Monoclinic BaCa3Au2O4Cl2 from first principles

This crystal was built from Ba2AuO2Cl (R-3m; itself a constructed crystal) by replacing 75% of the Ba by Ca in an ordered pattern.

How was it computed?
We optimised the atoms and lattice with plane-wave HSE06 in our DFT code, keeping the symmetry. For comparison we relaxed it with r2SCAN (our DFT code) and the machine-learned potential SevenNet-0.

Computing times, on virtual CPUs of a shared AMD EPYC server
Method | k-points | One run
HSE06 (our DFT code) | 5×3×3 | 88 s on 2 CPUs
r2SCAN (our DFT code) | 6×3×3 | 90 s on 1 CPU
TM (VASP) | 6×3×3 | not given
SevenNet-0 | n/a | under 1 s on 1 CPU
One run is the wall time to compute the 12-atom cell from scratch, at fixed geometry with those k-points, plus any analysis of its bands, orbitals and charges, which differs between methods. Semilocal runs correct the energies, forces and stresses of HSE06 (our DFT code) for a coarse k-mesh, and a single run's time leaves them out.

The HSE06 k-mesh is coarse, which can put its gap about 0.05 eV off.

Where are the atoms?
The crystal is monoclinic, Pm (No. 6), with a = 6.782 Å, b = 3.873 Å, c = 9.715 Å, β = 103.3°. Its sites are O 1a (0.102, 0, 0.211), 1b (0.530, 1/2, 0.201), 1b (0.426, 1/2, 0.779), 1a (0.931, 0, 0.785); Cl 1b (0.015, 1/2, 0.512), 1a (0.499, 0, 0.510); Ca 1a (0.241, 0, 0.723), 1b (0.745, 1/2, 0.734), 1b (0.260, 1/2, 0.287); Ba 1a (0.756, 0, 0.270); Au 1a (0.020, 0, 0.998), 1b (0.475, 1/2, 0.990).

What does the calculation predict?
Property | Method and value
Band gap (eV) | HSE06 gives 3.82, r2SCAN gives 2.86
Formation energy (eV/atom) | HSE06 gives −2.160, r2SCAN gives −2.317, SevenNet-0 gives −2.133
Volume per atom (Å³) | HSE06 gives 20.70, r2SCAN gives 20.48, SevenNet-0 gives 21.38
Bulk modulus (GPa) | HSE06 gives 54, r2SCAN gives 57, SevenNet-0 gives 54

In HSE06 the gap is nearly direct in this ordered cell.

What is known of its stability?
At 0 K, PBEsol in our DFT code finds no imaginary vibration at the zone centre. Its HSE06 energy of mixing from Ba2AuO2Cl and Ca2AuO2Cl in the R-3m structure is +31 meV/atom.